Relaxed structures: P63/mmc Ti2GaN(0001) on I-42d CuGaTe2(103)

8 cells of Ti2GaN(0001) on 1 of CuGaTe2(103), with [11-20] along [010]; the film is strained by +4.3% and +0.3% in the plane and −1.2% along its normal. The learned potential PET-MAD placed the film on the substrate, for up to three pairs of terminations. DFT then relaxed up to 6 Å on each side of the interface, with the rest of the substrate held and the rest of the film rigid, and the same atoms of each slab alone.

The interface (14 Cu, 30 Ga, 16 N, 28 Te and 32 Ti atoms), relaxed in r2SCAN+rVV10:
120
Lattice="6.003 0 0 -3.0015 10.8125 0 0 0 48" pbc="T T F"
Te -1.651 6.221 6.595
Te 4.419 2.009 7.432
Ga -0.498 4.366 7.734
Te 1.428 8.632 8.342
Ga 5.609 0.08 8.658
Cu 3.094 6.653 8.781
Te 1.583 4.574 9.307
Cu 3.085 2.483 9.611
Te 1.605 0.454 10.238
Ga 0.019 9.018 10.527
Te -1.593 7 10.969
Ga 0.019 4.947 11.394
Te 4.501 2.816 11.746
Cu 0 0.785 12.217
Te 1.57 9.519 12.633
Cu 3.002 7.441 13.048
Te 1.501 5.42 13.502
Ga 3.002 3.285 13.879
Te 1.432 1.206 14.294
Ga 0 9.941 14.71
Te -1.501 7.805 15.087
Cu 0 5.784 15.54
Te 4.571 3.706 15.956
Cu 0 1.628 16.371
Te 1.501 10.42 16.825
Ga 3.002 8.284 17.202
Te 1.432 6.206 17.617
Ga 3.002 4.128 18.033
Te 1.501 1.992 18.41
Cu 0 10.784 18.864
Te -1.432 8.705 19.279
Cu 0 6.627 19.694
Te 4.502 4.606 20.148
Ga 0 2.471 20.525
Te 4.433 0.393 20.941
Ga 3.002 9.127 21.356
Te 1.501 6.991 21.733
Cu 3.002 4.97 22.187
Te 1.57 2.892 22.602
Cu 3.002 0.814 23.018
Te -1.501 9.606 23.471
Ga 0 7.47 23.848
Te 4.417 5.414 24.233
Ga 0.007 3.396 24.688
Te 4.647 1.189 24.9
Cu 3.036 9.993 25.587
Te 1.555 7.87 25.931
Cu 2.9 5.709 26.245
Ga 2.493 1.01 26.519
Te 1.54 3.626 26.816
Te -1.457 5.865 28.388
Ga 0.595 8.195 28.423
Te 3.186 9.978 28.366
Te 4.448 2.257 28.506
Cu 1.622 5.749 28.492
Cu -0.195 10.566 28.543
Ti 0.097 1.205 30.501
Ti 1.605 3.993 30.535
Ti 0.134 6.679 30.541
Ti 4.627 3.992 30.567
Ti 3.069 6.677 30.555
Ti -1.342 9.389 30.572
Ti 1.585 9.39 30.56
Ti 3.136 1.232 30.667
N 1.612 2.164 31.628
N 3.104 4.875 31.643
N 4.627 2.15 31.729
N 0.128 4.865 31.662
N -1.391 7.582 31.651
N 1.601 7.601 31.693
N 3.124 10.263 31.712
N 0.116 10.262 31.761
Ti 1.599 0.377 32.814
Ti 4.632 0.357 32.833
Ti 0.128 3.063 32.782
Ti 3.103 3.089 32.801
Ti -1.387 5.773 32.783
Ti 1.612 5.774 32.796
Ti 0.102 8.463 32.821
Ti 3.116 8.46 32.812
Ga 0.118 1.289 34.936
Ga 3.119 1.289 34.936
Ga 1.618 3.992 34.936
Ga 4.62 3.992 34.936
Ga 0.118 6.695 34.936
Ga 3.119 6.695 34.936
Ga -1.383 9.398 34.936
Ga 1.618 9.398 34.936
Ti 1.612 0.374 37.054
Ti 4.614 0.374 37.054
Ti 0.112 3.077 37.054
Ti 3.113 3.077 37.054
Ti -1.389 5.78 37.054
Ti 1.612 5.78 37.054
Ti 0.112 8.484 37.054
Ti 3.113 8.484 37.054
N 1.612 2.174 38.181
N 4.614 2.174 38.181
N 0.111 4.878 38.181
N 3.113 4.878 38.181
N -1.389 7.581 38.181
N 1.612 7.581 38.181
N 0.111 10.284 38.181
N 3.113 10.284 38.181
Ti 0.112 1.273 39.308
Ti 3.114 1.273 39.308
Ti 1.613 3.977 39.308
Ti 4.615 3.977 39.308
Ti 0.112 6.68 39.308
Ti 3.114 6.68 39.308
Ti -1.388 9.383 39.308
Ti 1.613 9.383 39.308
Ga 1.615 0.358 41.444
Ga 4.617 0.358 41.444
Ga 0.114 3.061 41.444
Ga 3.116 3.061 41.444
Ga -1.387 5.764 41.444
Ga 1.615 5.764 41.444
Ga 0.114 8.467 41.444
Ga 3.116 8.467 41.444

The strained slab of P63/mmc Ti2GaN(0001) alone (16 Ga, 16 N and 32 Ti atoms), relaxed in r2SCAN+rVV10:
64
Lattice="6.003 0 0 -3.0015 10.8125 0 0 0 24" pbc="T T F"
Ti 0.144 1.26 6.552
Ti 3.146 1.26 6.552
Ti 1.645 3.963 6.552
Ti 4.647 3.963 6.552
Ti 0.144 6.666 6.552
Ti 3.146 6.666 6.552
Ti -1.357 9.37 6.552
Ti 1.645 9.37 6.552
N 3.146 4.863 7.65
N 1.645 2.16 7.65
N 4.647 2.16 7.65
N 0.144 4.863 7.651
N -1.357 7.566 7.65
N 1.645 7.566 7.65
N 0.144 10.27 7.65
N 3.146 10.269 7.65
Ti 1.645 0.358 8.777
Ti 4.647 0.358 8.777
Ti 0.145 3.061 8.777
Ti 3.146 3.061 8.777
Ti -1.356 5.764 8.777
Ti 1.645 5.764 8.777
Ti 0.144 8.468 8.777
Ti 3.146 8.467 8.777
Ga 0.145 1.277 10.915
Ga 3.147 1.277 10.915
Ga 1.646 3.981 10.915
Ga 4.648 3.981 10.915
Ga 0.145 6.684 10.915
Ga 3.147 6.684 10.915
Ga -1.355 9.387 10.915
Ga 1.646 9.387 10.915
Ti 1.64 0.363 13.033
Ti 4.642 0.363 13.033
Ti 0.14 3.066 13.033
Ti 3.141 3.066 13.033
Ti -1.361 5.769 13.033
Ti 1.64 5.769 13.033
Ti 0.139 8.472 13.033
Ti 3.141 8.472 13.033
N 1.64 2.163 14.16
N 4.641 2.163 14.16
N 0.139 4.866 14.16
N 3.141 4.866 14.16
N -1.362 7.569 14.16
N 1.64 7.569 14.16
N 0.139 10.272 14.16
N 3.141 10.272 14.16
Ti 0.14 1.262 15.287
Ti 3.142 1.262 15.287
Ti 1.641 3.965 15.287
Ti 4.643 3.965 15.287
Ti 0.14 6.668 15.287
Ti 3.142 6.668 15.287
Ti -1.36 9.371 15.287
Ti 1.641 9.371 15.287
Ga 1.643 0.346 17.423
Ga 4.644 0.346 17.423
Ga 0.142 3.05 17.423
Ga 3.144 3.05 17.423
Ga -1.359 5.753 17.423
Ga 1.643 5.753 17.423
Ga 0.142 8.456 17.423
Ga 3.144 8.456 17.423

The interface (14 Cu, 30 Ga, 16 N, 28 Te and 32 Ti atoms), relaxed in r2SCAN+rVV10:
120
Lattice="6.003 0 0 -3.0015 10.8125 0 0 0 48" pbc="T T F"
Te 1.122 4.409 6.526
Te 1.323 0.421 7.309
Cu 2.823 5.943 7.273
Cu 2.476 2.634 7.74
Ga -0.434 9.448 8.526
Te -1.478 7.041 8.62
Ga 0.08 4.872 8.845
Te 4.49 2.782 9.27
Cu 0.183 0.795 9.591
Te 1.598 9.581 10.148
Cu 2.935 7.433 10.607
Te 1.489 5.373 11.028
Ga 3.028 3.264 11.394
Te 1.432 1.206 11.819
Ga 0 9.941 12.234
Te -1.501 7.805 12.612
Cu 0 5.784 13.065
Te 4.571 3.706 13.481
Cu 0 1.628 13.896
Te 1.501 10.42 14.35
Ga 3.002 8.284 14.727
Te 1.432 6.206 15.142
Ga 3.002 4.128 15.558
Te 1.501 1.992 15.935
Cu 0 10.784 16.389
Te -1.432 8.705 16.804
Cu 0 6.627 17.219
Te 4.502 4.606 17.673
Ga 0 2.471 18.05
Te 4.433 0.393 18.465
Ga 3.002 9.127 18.881
Te 1.501 6.991 19.258
Cu 3.002 4.97 19.712
Te 1.57 2.892 20.127
Cu 3.002 0.814 20.543
Te -1.501 9.606 20.996
Ga 0 7.47 21.373
Te 4.433 5.392 21.789
Ga 0 3.314 22.204
Te 4.502 1.178 22.581
Cu 3.002 9.97 23.035
Te 1.57 7.891 23.45
Cu 3.049 5.868 23.863
Te 1.592 3.829 24.247
Ga 2.915 1.616 24.639
Te -1.55 10.273 25.038
Ga 0.187 8.334 25.775
Te -1.496 6.262 25.995
Cu -0.006 4.226 26.133
Te 4.689 2.065 26.532
Cu 2.844 10.661 26.991
Te 1.532 8.912 28.296
Te 1.516 4.963 28.357
Te 1.751 0.431 28.581
Ga -1.598 5.993 28.604
Ga 3.869 3.198 28.68
Ti 1.737 7.309 30.493
Ti 0.115 4.617 30.633
Ti 0.239 10.08 30.587
Ti 3.164 10.084 30.604
Ti 1.705 2.008 30.682
Ti 3.184 4.644 30.66
Ti -1.333 7.371 30.726
Ti 4.724 1.942 30.782
N 0.191 6.444 31.709
N 1.706 9.132 31.745
N -1.301 9.194 31.704
N 0.228 1.024 31.787
N 3.188 1.052 31.771
N 4.667 3.737 31.822
N 1.676 3.782 31.784
N 3.186 6.453 31.772
Ti 1.708 0.125 32.865
Ti 4.702 0.12 32.896
Ti 0.203 2.852 32.919
Ti 3.179 2.858 32.928
Ti -1.312 5.546 32.904
Ti 1.677 5.573 32.868
Ti 0.206 8.252 32.854
Ti 3.191 8.259 32.868
Ga 1.696 1.922 35.017
Ga 4.697 1.922 35.017
Ga 0.195 4.625 35.017
Ga 3.196 4.625 35.017
Ga -1.306 7.328 35.017
Ga 1.695 7.328 35.017
Ga 0.195 10.031 35.017
Ga 3.196 10.031 35.017
Ti 1.69 0.133 37.135
Ti 4.691 0.133 37.135
Ti 0.189 2.836 37.135
Ti 3.19 2.836 37.135
Ti -1.312 5.539 37.135
Ti 1.69 5.539 37.135
Ti 0.189 8.242 37.135
Ti 3.19 8.242 37.135
N 0.188 1.036 38.262
N 3.19 1.036 38.262
N 1.689 3.739 38.262
N 4.691 3.739 38.262
N 0.189 6.442 38.262
N 3.19 6.442 38.262
N -1.312 9.145 38.262
N 1.689 9.145 38.262
Ti 1.69 1.937 39.389
Ti 4.692 1.937 39.389
Ti 0.19 4.64 39.389
Ti 3.191 4.64 39.389
Ti -1.311 7.343 39.389
Ti 1.69 7.343 39.389
Ti 0.19 10.046 39.389
Ti 3.191 10.046 39.389
Ga 1.692 0.149 41.525
Ga 4.694 0.149 41.525
Ga 0.191 2.852 41.525
Ga 3.193 2.852 41.525
Ga -1.309 5.556 41.525
Ga 1.692 5.556 41.525
Ga 0.191 8.259 41.525
Ga 3.193 8.259 41.525
